Relaxed surfaces of Al2S3 (R-3c)

Miller indices refer to the conventional cell with roughly a = 6.1 Å, c = 16.3 Å. A slab's termination, or an adsorbate's site, needn't be the most stable one. Unless it was free, the lattice is the bulk crystal's, which may come from another functional.

A (0001) slab (12 Al and 18 S atoms), relaxed in r2SCAN+rVV10:
30
Lattice="6.0233 0 0 -3.0116 5.2163 0 0 0 29.7233" pbc="T T F"
S 3.947 0.06 7.973
S 1.09 1.768 7.973
S 3.998 3.388 7.973
Al 0 0 8.813
Al 0 3.478 9.084
Al 3.012 1.739 9.315
S -0.953 1.809 10.752
S 1.922 3.487 10.752
S -0.969 5.137 10.752
Al 0 0 11.982
Al 0 3.478 12.297
S 0.916 1.625 13.505
S -2.062 3.61 13.505
S 1.146 5.197 13.505
Al 3.012 1.739 14.588
Al 0 0 15.135
S 2.096 0.113 16.218
S 4.877 1.758 16.218
S 2.062 3.345 16.218
Al 0 3.478 17.426
Al 3.012 1.739 17.741
S 0.969 1.818 18.971
S -1.922 3.468 18.971
S 0.953 5.146 18.971
Al 0 0 20.408
Al 0 3.478 20.639
Al 3.012 1.739 20.91
S -0.935 1.679 21.751
S 2.025 3.567 21.751
S -1.09 5.187 21.751

A (10-10) slab (24 Al and 36 S atoms), relaxed in r2SCAN+rVV10:
60
Lattice="6.0233 0 0 0 16.3094 0 0 0 22.8923" pbc="T T F"
S 0.806 1.357 6.16
S 5.218 9.512 6.16
S 3.969 3.982 6.542
S 2.054 12.137 6.542
S 2.204 7.016 7.117
S 3.819 15.171 7.117
Al 5.685 2.884 7.313
Al 0.338 11.039 7.313
Al 0.192 8.017 7.41
Al 5.831 16.171 7.41
Al 3.111 5.02 8.293
Al 2.913 13.174 8.293
S 4.874 6.771 8.758
S 1.149 14.926 8.758
S 4.973 1.349 8.948
S 0.988 4.074 8.858
S 1.051 9.504 8.948
S 5.035 12.229 8.858
Al 2.926 8.107 9.03
Al 3.097 16.262 9.03
S 4.205 4.084 10.432
S 1.818 12.239 10.432
Al 0.02 5.654 10.519
Al 6.003 13.808 10.519
S 2.135 6.682 10.585
S 3.888 14.836 10.585
S 2.05 1.36 10.685
Al 5.985 2.476 10.733
S 3.973 9.514 10.685
Al 0.039 10.63 10.733
Al 3.05 2.961 12.159
S 0.961 4.077 12.207
Al 2.973 11.116 12.159
S 5.062 12.232 12.207
S 5.147 6.909 12.308
S 0.877 15.064 12.308
Al 3.031 7.937 12.373
Al 2.992 16.092 12.373
S 4.83 1.352 12.46
S 1.194 9.507 12.46
S 4.062 4.087 13.944
Al 5.938 5.484 13.862
S 1.961 12.242 13.944
Al 0.085 13.639 13.862
S 2.024 1.363 14.034
S 3.999 9.517 14.034
S 1.863 6.82 14.134
S 4.161 14.975 14.134
Al 5.924 0.417 14.599
Al 0.099 8.572 14.599
Al 3.204 5.575 15.482
Al 2.819 13.729 15.482
Al 3.35 2.553 15.579
Al 2.673 10.707 15.579
S 5.215 6.575 15.776
S 0.808 14.73 15.776
S 5.066 1.454 16.35
S 0.957 9.609 16.35
S 2.206 4.079 16.733
S 3.817 12.234 16.733

A (11-23) slab (16 Al and 24 S atoms), relaxed in r2SCAN+rVV10:
40
Lattice="6.4536 0 0 2.8108 10.0468 0 0 0 24.2124" pbc="T T F"
S 5.496 7.342 7.681
S 4.54 3.758 7.81
S 3.771 0.758 7.856
S 0.692 1.462 8.016
Al 2.57 2.645 8.36
S 7.755 4.876 8.424
S 2.513 8.635 8.369
Al 4.785 9.512 8.435
Al 7.521 7.063 8.463
Al 5.358 5.354 9.152
Al 5.292 2.02 9.295
S 2.994 2.801 10.595
S 3.788 6.245 10.595
Al 2.534 8.411 10.696
S 4.699 9.423 10.724
S 6.175 3.776 10.902
Al 1.862 4.825 10.908
S 7.121 6.962 10.856
S 5.12 0.418 11.108
Al 2.969 1.029 12.076
Al 5.148 7.533 12.137
S 2.997 8.144 13.104
Al 6.256 3.737 13.304
S 1.943 4.786 13.31
S 0.997 1.6 13.356
Al 5.584 0.151 13.516
S 6.229 9.186 13.488
S 4.329 2.317 13.618
S 5.123 5.761 13.618
Al 2.825 6.542 14.918
Al 2.759 3.208 15.06
Al 0.596 1.499 15.75
S 6.816 3.686 15.788
Al 6.143 9.097 15.777
S 8.415 9.974 15.844
Al 5.547 5.917 15.852
S 7.425 7.1 16.196
S 3.577 4.804 16.402
S 4.346 7.804 16.357
S 2.622 1.22 16.531

A (21-34) slab (24 Al and 36 S atoms), relaxed in r2SCAN+rVV10:
60
Lattice="6.4536 0 0 -0.8319 14.9116 0 0 0 25.6583" pbc="T T F"
S 4.845 10.634 7.048
S 4.246 14.41 7.024
S 2.96 7.509 7.973
Al 4.472 12.513 8.133
S -0.36 6.959 8.251
Al 4.718 8.84 8.345
Al 5.57 1.078 8.56
S 2.195 4.533 8.551
Al 4.251 5.632 8.77
S 1.346 1.066 9.024
S 5.472 3.409 9.049
Al 1.513 6.55 9.564
S -0.443 12.637 9.882
S 2.672 12.073 10.013
Al 1.183 3.172 10.138
S 4.39 0.155 10.192
Al 1.413 14.213 10.19
S 5.078 9.588 10.494
Al 0.821 10.728 10.563
S 3.818 6.089 10.983
S 1.766 8.643 11.015
S 0.588 5.234 11.427
Al 4.489 11.711 11.599
S 3.019 2.829 11.787
Al 4.902 4.251 11.946
Al 3.974 8.135 12.091
S 6.269 2.271 12.155
Al 4.381 0.925 12.303
S 1.342 14.626 12.464
S 0.22 11.249 12.717
S 4.569 13.708 12.942
S 3.448 10.331 13.194
Al 1.24 9.121 13.356
S 5.806 7.775 13.503
Al 1.648 1.91 13.567
Al 0.72 5.794 13.713
S 2.603 7.216 13.871
Al 0.301 13.246 14.06
S 5.034 4.811 14.231
S 3.856 1.403 14.643
S 1.804 3.957 14.675
Al 3.969 14.229 15.095
S 0.544 0.457 15.165
Al 4.439 6.873 15.52
S 1.232 9.891 15.466
Al 3.376 10.744 15.469
S 2.118 12.884 15.646
S 5.233 12.32 15.777
Al 4.108 3.496 16.094
S 0.15 6.637 16.609
S 4.275 8.98 16.634
Al 1.37 4.414 16.888
S 3.426 5.512 17.107
Al 0.052 8.968 17.098
Al 0.904 1.206 17.314
S 5.982 3.086 17.407
Al 0.317 12.444 17.525
S 2.661 2.537 17.685
S 0.544 10.547 18.635
S -0.056 14.324 18.611

A (01-12) slab (12 Al and 18 S atoms), relaxed in r2SCAN+rVV10:
30
Lattice="6.0233 0 0 0 6.4536 0 0 0 25.4033" pbc="T T F"
S 2.117 0.992 6.877
S 0.895 4.219 6.877
Al 0.235 2.062 7.645
Al 2.777 5.289 7.645
S 4.862 0.182 8.159
S 4.173 3.409 8.159
Al 3.023 1.528 9.059
Al 6.012 4.754 9.059
S 0.983 2.597 9.743
S 2.029 5.824 9.743
S 3.951 1.467 11.312
S 5.083 4.693 11.312
Al 6.001 2.49 11.879
Al 3.034 5.717 11.879
S 1.159 0.624 12.702
S 1.852 3.851 12.702
Al 3.034 1.985 13.524
Al 6.001 5.212 13.524
S 5.083 3.008 14.092
S 3.951 6.235 14.092
S 2.029 1.877 15.661
S 0.983 5.104 15.661
Al 6.012 2.947 16.344
Al 3.023 6.174 16.344
S 4.862 1.066 17.244
S 4.173 4.293 17.244
Al 2.777 2.413 17.758
Al 0.235 5.64 17.758
S 2.117 0.256 18.526
S 0.895 3.482 18.526

A (02-21) slab (16 Al and 24 S atoms), relaxed in r2SCAN+rVV10:
40
Lattice="6.0233 0 0 -3.0116 11.0111 0 0 0 23.5175" pbc="T T F"
S -0.893 4.022 6.393
S 2.157 1.394 7
S 2 6.588 7.066
Al 0.155 2.391 7.418
Al 0.279 5.418 7.69
S -2.207 9.403 8.117
S 4.818 0.971 8.535
Al -0.305 10.541 8.496
Al 2.959 2.37 8.989
Al 2.835 7.385 8.964
S 1.057 3.696 9.088
S -1.05 6.32 9.401
S 1.074 9.032 9.617
Al 2.948 10.501 10.086
S 2.049 0.744 10.346
S 3.998 3.414 10.848
Al 0.045 4.557 11.02
S 1.804 6.203 10.967
Al -0.132 7.747 11.172
S -2.141 8.86 11.462
S 5.152 0.503 12.055
Al 3.144 1.617 12.346
Al 2.967 4.806 12.497
S 1.207 3.161 12.551
S -0.986 5.95 12.669
S 0.962 8.62 13.172
Al 3.076 9.874 13.432
S 1.938 0.331 13.901
S 4.062 3.043 14.117
S 1.955 5.667 14.429
Al 0.053 6.994 14.529
Al 0.177 1.979 14.554
S -1.807 8.392 14.983
Al 0.305 9.833 15.021
S 2.207 10.972 15.401
Al 2.732 3.946 15.827
Al 2.856 6.973 16.099
S 1.011 2.775 16.452
S 0.855 7.969 16.518
S 3.905 5.341 17.125

A (22-43) slab (32 Al and 48 S atoms), relaxed in r2SCAN+rVV10:
80
Lattice="10.4326 0 0 1.7388 11.2823 0 0 0 25.5975" pbc="T T F"
S 8.469 1.366 6.676
S 4.804 1.866 7.032
S 1.715 1.721 7.183
S 7.113 10.053 7.56
Al 3.436 0.086 7.796
Al 6.665 0.714 7.781
Al 10.042 1.786 8.16
S 8.962 6.32 8.262
S 10.092 9.531 8.34
S 2.173 6.587 8.391
S 5.937 6.853 8.409
S 3.609 9.611 8.356
Al 3.384 2.72 8.663
Al 1.61 8.665 8.756
Al 7.962 8.315 8.882
Al 7.206 5.144 9.351
Al 10.757 5.479 9.42
S 8.947 3.548 9.568
Al 4.144 7.334 9.718
S 1.627 3.625 9.777
S 5.247 3.706 9.882
S 3.461 0.815 9.991
S 10.264 0.631 10.11
S 7.008 0.789 10.077
Al 10.265 10.266 10.59
Al 3.488 10.553 10.675
S 1.737 8.934 11.087
S 5.096 8.959 11.081
S 8.573 8.768 11.172
Al 5.242 1.685 11.309
Al 8.735 2.077 11.39
S 7.028 5.967 11.448
S 3.468 5.998 11.575
S 10.621 5.932 11.671
Al 1.868 4.161 11.986
Al 5.326 4.681 12.252
S 6.883 2.842 12.63
S 3.675 2.892 12.667
S 8.602 0.035 12.775
S 10.525 2.793 12.823
Al 8.618 6.882 12.765
Al 1.814 7.227 12.832
S 6.758 11.218 12.931
S 3.55 11.267 12.967
Al 5.106 9.428 13.346
Al 8.564 9.948 13.612
S 10.244 8.178 13.926
S 6.965 8.112 14.023
S 3.405 8.142 14.149
Al 10.391 0.75 14.208
Al 3.452 1.143 14.289
S 1.86 5.342 14.426
S 5.336 5.15 14.516
S 8.696 5.176 14.511
Al 6.944 3.557 14.922
Al 10.6 3.844 15.007
S 1.686 2.039 15.52
S 8.863 2.196 15.488
S 5.233 2.013 15.606
S 5.186 10.404 15.716
S 8.806 10.485 15.82
Al 6.288 6.776 15.88
S 11.918 10.562 16.029
Al 10.108 8.631 16.177
Al 3.227 8.966 16.247
Al 2.47 5.794 16.716
Al 8.823 5.445 16.841
Al 5.31 0.108 16.934
S 6.823 4.499 17.241
S 4.495 7.257 17.188
S 8.26 7.523 17.207
S 10.773 4.579 17.258
S 1.471 7.789 17.336
Al 9.085 1.042 17.438
Al 2.029 2.113 17.816
Al 5.257 2.742 17.801
S 3.32 4.057 18.037
S 6.979 1.106 18.415
S 3.89 0.962 18.566
S 0.225 1.461 18.921
